Relaxed structures from a DFT study of the reaction O-H* + ZrCl4 → O-ZrCl3* + HCl (first ligand exchange) on hydroxylated monoclinic HfO2(001), with 7.6 bridging OH per nm²

They can include metastable forms, forms that only their symmetry keeps from distorting, and reference structures, such as a clean host or a free molecule. Many lattices were held, and may come from another functional. Learned potentials proposed many of the starting structures, and made any amorphous part.

A slab (3 Cl, 15 H, 32 Hf, 72 O and 1 Zr atoms), relaxed in r2SCAN+rVV10 with the first 36 atoms held:
123
Lattice="10.179 0 0 0 10.3684 0 0 0 27.5" pbc="T T F"
H 3.292 1.962 6
H 8.381 1.962 6.001
H 3.289 7.146 6
H 8.379 7.145 6
O 3.831 1.323 6.473
O 8.92 1.323 6.473
O 3.829 6.508 6.472
O 8.919 6.507 6.472
H 0.565 0.193 6.641
H 5.654 0.192 6.641
H 0.564 5.377 6.64
H 5.653 5.374 6.643
O 4.339 3.886 6.775
O 9.429 3.885 6.775
O 4.34 9.069 6.774
O 9.429 9.069 6.774
O 1.188 0.791 7.1
O 6.277 0.791 7.099
O 1.187 5.975 7.099
O 6.276 5.973 7.1
Hf 2.993 4.966 7.691
Hf 8.083 4.966 7.691
Hf 2.994 10.15 7.691
Hf 8.083 10.15 7.691
Hf 5.069 2.405 7.925
Hf 10.159 2.406 7.924
Hf 5.069 7.59 7.924
Hf 10.158 7.59 7.924
O 1.733 3.438 8.218
O 6.823 3.437 8.218
O 1.733 8.621 8.218
O 6.823 8.621 8.218
O 3.591 1.225 9.029
O 8.681 1.225 9.029
O 3.591 6.409 9.028
O 8.681 6.409 9.028
O 4.033 3.887 9.309
O 9.123 3.888 9.313
O 4.034 9.07 9.303
O 9.122 9.072 9.304
O 5.904 1.644 9.827
O 0.811 1.651 9.83
O 0.81 6.831 9.836
O 5.904 6.825 9.825
Hf 2.46 2.777 10.199
Hf 7.553 2.771 10.198
Hf 2.464 7.957 10.195
Hf 7.552 7.955 10.192
Hf 4.694 0.217 10.648
Hf 9.786 0.219 10.647
Hf 4.698 5.401 10.65
Hf 9.791 5.399 10.66
O 1.302 4.265 10.948
O 6.389 4.26 10.943
O 1.299 9.45 10.931
O 6.38 9.438 10.94
O 3.125 1.33 11.595
O 8.218 1.328 11.59
O 3.131 6.51 11.592
O 8.216 6.515 11.602
O 3.621 3.842 11.875
O 8.709 3.841 11.885
O 3.618 9.022 11.857
O 8.704 9.029 11.855
O 0.357 0.899 12.522
O 5.445 0.905 12.515
O 0.353 6.077 12.541
O 5.459 6.09 12.514
Hf 7.136 4.941 12.814
Hf 2.067 4.954 12.833
Hf 2.054 10.132 12.804
Hf 7.141 10.143 12.802
Hf 9.359 7.591 13.247
Hf 4.268 2.393 13.261
Hf 9.385 2.393 13.275
Hf 4.274 7.572 13.258
O 0.876 3.501 13.62
O 5.957 3.487 13.605
O 0.851 8.683 13.593
O 5.941 8.699 13.632
O 2.703 1.282 14.163
O 7.803 1.273 14.152
O 2.726 6.472 14.159
O 7.783 6.459 14.183
O 3.162 9.134 14.406
O 8.245 9.13 14.411
O 8.265 3.934 14.465
O 3.193 3.961 14.458
O 4.999 1.704 15.219
O 10.095 1.755 15.249
O 5.006 6.925 15.222
O 10.041 6.959 15.229
Hf 1.701 2.753 15.542
Hf 6.698 2.757 15.52
Hf 1.663 7.934 15.509
Hf 6.74 7.952 15.493
Hf 8.889 5.394 15.734
Hf 3.731 0.187 15.784
Hf 8.837 0.22 15.768
Hf 3.769 5.397 15.871
O 0.469 4.4 16.287
O 5.61 4.353 16.318
O 0.473 9.585 16.303
O 5.569 9.567 16.313
H 1.11 5.081 16.647
O 2.207 6.382 16.622
O 2.367 1.248 16.701
O 7.534 1.345 16.702
H 1.104 10.205 16.734
O 7.453 6.391 16.759
H 6.178 10.136 16.824
O 2.926 8.957 16.929
O 8.001 8.977 16.915
O 2.92 3.805 16.985
O 8.03 3.876 17.08
H 8.537 3.191 17.537
H 3.415 8.373 17.521
H 3.382 3.268 17.64
H 8.387 8.48 17.642
Zr 6.499 5.034 18.098
Cl 4.588 6.523 18.391
Cl 5.584 3.043 19.14
Cl 8.091 5.645 19.793

A slab (3 Cl, 15 H, 32 Hf, 72 O and 1 Zr atoms), relaxed in r2SCAN+rVV10 with the first 36 atoms held:
123
Lattice="10.179 0 0 0 10.3684 0 0 0 27.5" pbc="T T F"
H 3.292 1.962 6
H 8.381 1.962 6.001
H 3.289 7.146 6
H 8.379 7.145 6
O 3.831 1.323 6.473
O 8.92 1.324 6.473
O 3.829 6.508 6.472
O 8.919 6.507 6.472
H 0.565 0.193 6.641
H 5.654 0.192 6.641
H 0.564 5.377 6.64
H 5.653 5.374 6.643
O 4.339 3.886 6.775
O 9.429 3.885 6.775
O 4.34 9.07 6.774
O 9.429 9.07 6.774
O 1.188 0.791 7.1
O 6.277 0.791 7.099
O 1.187 5.975 7.099
O 6.276 5.973 7.1
Hf 2.993 4.966 7.691
Hf 8.083 4.966 7.691
Hf 2.994 10.15 7.691
Hf 8.083 10.15 7.691
Hf 5.069 2.406 7.925
Hf 10.158 2.406 7.924
Hf 5.069 7.59 7.924
Hf 10.158 7.59 7.924
O 1.733 3.438 8.218
O 6.823 3.437 8.218
O 1.733 8.621 8.218
O 6.823 8.621 8.218
O 3.591 1.225 9.029
O 8.681 1.225 9.029
O 3.592 6.409 9.028
O 8.681 6.409 9.028
O 4.033 3.886 9.309
O 9.122 3.888 9.313
O 4.035 9.07 9.303
O 9.123 9.072 9.304
O 5.904 1.643 9.827
O 0.812 1.65 9.829
O 0.81 6.831 9.835
O 5.904 6.825 9.825
Hf 2.46 2.777 10.199
Hf 7.553 2.77 10.198
Hf 2.464 7.957 10.195
Hf 7.552 7.955 10.192
Hf 4.695 0.217 10.648
Hf 9.787 0.219 10.647
Hf 4.698 5.401 10.649
Hf 9.792 5.399 10.66
O 1.302 4.265 10.948
O 6.389 4.26 10.943
O 1.299 9.449 10.932
O 6.38 9.438 10.94
O 3.125 1.33 11.595
O 8.218 1.328 11.59
O 3.131 6.51 11.592
O 8.217 6.514 11.602
O 3.621 3.842 11.875
O 8.709 3.841 11.885
O 3.619 9.022 11.857
O 8.705 9.029 11.855
O 0.359 0.9 12.521
O 5.445 0.904 12.515
O 0.354 6.078 12.54
O 5.46 6.091 12.514
Hf 7.137 4.941 12.813
Hf 2.067 4.953 12.833
Hf 2.054 10.132 12.805
Hf 7.141 10.143 12.802
Hf 9.36 7.591 13.247
Hf 4.269 2.392 13.261
Hf 9.386 2.392 13.275
Hf 4.275 7.571 13.258
O 0.875 3.503 13.621
O 5.957 3.486 13.604
O 0.85 8.684 13.594
O 5.941 8.7 13.633
O 2.703 1.282 14.164
O 7.804 1.272 14.152
O 2.726 6.472 14.159
O 7.784 6.458 14.183
O 3.162 9.134 14.407
O 8.245 9.129 14.411
O 8.265 3.934 14.466
O 3.193 3.96 14.458
O 5.001 1.703 15.218
O 10.097 1.753 15.248
O 5.007 6.924 15.221
O 10.042 6.958 15.229
Hf 1.701 2.753 15.542
Hf 6.698 2.757 15.52
Hf 1.663 7.935 15.51
Hf 6.741 7.952 15.492
Hf 8.89 5.393 15.734
Hf 3.731 0.188 15.785
Hf 8.837 0.22 15.769
Hf 3.769 5.398 15.87
O 0.469 4.398 16.289
O 5.61 4.355 16.315
O 0.471 9.582 16.306
O 5.568 9.564 16.313
O 2.21 6.384 16.622
O 2.369 1.249 16.703
O 7.537 1.347 16.702
H 1.109 5.075 16.654
H 1.101 10.199 16.742
O 7.454 6.39 16.759
H 6.174 10.127 16.833
O 2.925 8.959 16.931
O 7.997 8.978 16.917
O 2.921 3.807 16.986
O 8.031 3.877 17.08
H 8.533 3.189 17.535
H 3.417 8.372 17.518
H 3.384 3.269 17.639
H 8.393 8.477 17.635
Zr 6.499 5.035 18.097
Cl 4.59 6.526 18.39
Cl 5.582 3.037 19.127
Cl 8.089 5.638 19.795

A slab (3 Cl, 15 H, 32 Hf, 72 O and 1 Zr atoms), relaxed in r2SCAN+rVV10 with the first 36 atoms held:
123
Lattice="10.179 0 0 0 10.3684 0 0 0 27.5" pbc="T T F"
H 3.292 1.962 6
H 8.381 1.962 6.001
H 3.289 7.146 6
H 8.379 7.145 6
O 3.831 1.323 6.473
O 8.92 1.323 6.473
O 3.829 6.508 6.472
O 8.919 6.507 6.472
H 0.565 0.193 6.641
H 5.654 0.192 6.641
H 0.564 5.377 6.64
H 5.653 5.374 6.643
O 4.339 3.886 6.775
O 9.429 3.885 6.775
O 4.34 9.069 6.774
O 9.429 9.069 6.774
O 1.188 0.791 7.1
O 6.277 0.791 7.099
O 1.187 5.975 7.099
O 6.276 5.973 7.1
Hf 2.993 4.966 7.691
Hf 8.083 4.966 7.691
Hf 2.994 10.15 7.691
Hf 8.083 10.15 7.691
Hf 5.069 2.405 7.925
Hf 10.159 2.406 7.924
Hf 5.069 7.59 7.924
Hf 10.158 7.59 7.924
O 1.733 3.438 8.218
O 6.823 3.437 8.218
O 1.733 8.621 8.218
O 6.823 8.621 8.218
O 3.591 1.225 9.029
O 8.681 1.225 9.029
O 3.591 6.409 9.028
O 8.681 6.409 9.028
O 4.032 3.886 9.304
O 9.123 3.888 9.305
O 4.037 9.073 9.303
O 9.121 9.071 9.31
O 0.811 1.645 9.829
O 5.901 1.65 9.835
O 0.815 6.826 9.827
O 5.899 6.834 9.831
Hf 2.461 2.771 10.195
Hf 7.555 2.774 10.197
Hf 2.467 7.953 10.19
Hf 7.55 7.96 10.201
Hf 4.699 5.396 10.647
Hf 4.706 0.215 10.655
Hf 9.782 0.218 10.652
Hf 9.78 5.406 10.651
O 1.284 4.253 10.944
O 6.391 4.262 10.934
O 1.298 9.448 10.925
O 6.399 9.458 10.942
O 3.126 1.327 11.602
O 8.213 1.329 11.608
O 3.127 6.505 11.589
O 8.213 6.516 11.595
O 3.624 9.017 11.849
O 3.607 3.839 11.857
O 8.709 3.835 11.861
O 8.716 9.03 11.878
O 0.361 0.902 12.52
O 5.436 0.89 12.544
O 0.35 6.091 12.522
O 5.452 6.076 12.511
Hf 2.042 4.955 12.797
Hf 7.153 4.957 12.805
Hf 2.054 10.118 12.785
Hf 7.155 10.139 12.834
Hf 4.306 7.576 13.246
Hf 4.259 2.392 13.262
Hf 9.351 2.385 13.27
Hf 9.38 7.602 13.282
O 0.834 3.516 13.639
O 5.91 3.527 13.604
O 0.902 8.66 13.596
O 5.979 8.663 13.583
O 2.722 6.464 14.15
O 2.653 1.253 14.195
O 7.77 1.316 14.194
O 7.812 6.479 14.165
O 3.139 3.945 14.405
O 8.238 3.966 14.407
O 3.21 9.11 14.405
O 8.26 9.179 14.458
O 10.08 1.72 15.228
O 4.907 1.795 15.23
O 5.006 6.934 15.219
O 10.111 6.914 15.243
Hf 1.642 2.784 15.505
Hf 6.689 2.805 15.519
Hf 1.723 7.856 15.522
Hf 6.785 7.932 15.524
H 0.871 0.001 15.584
Hf 3.769 0.159 15.739
Hf 3.788 5.372 15.755
Hf 8.842 5.383 15.787
Hf 8.698 0.299 15.91
O 0.48 9.64 16.099
O 5.562 9.591 16.226
O 0.499 4.396 16.329
O 5.601 4.455 16.346
H 6.154 10.283 16.637
O 7.17 1.262 16.682
H 1.138 5.042 16.715
H 6.247 5.108 16.718
O 2.414 6.388 16.685
O 7.454 6.429 16.695
O 2.303 1.204 16.772
O 2.996 3.719 16.858
O 8.055 3.764 16.902
O 7.991 9.006 16.963
O 2.843 9.073 16.952
H 8.471 3.212 17.574
H 8.473 8.508 17.638
H 3.107 3.439 17.77
Zr 1.602 10.104 18.098
Cl 9.685 1.146 18.32
Cl 0.373 8.05 18.674
Cl 2.888 0.392 19.974
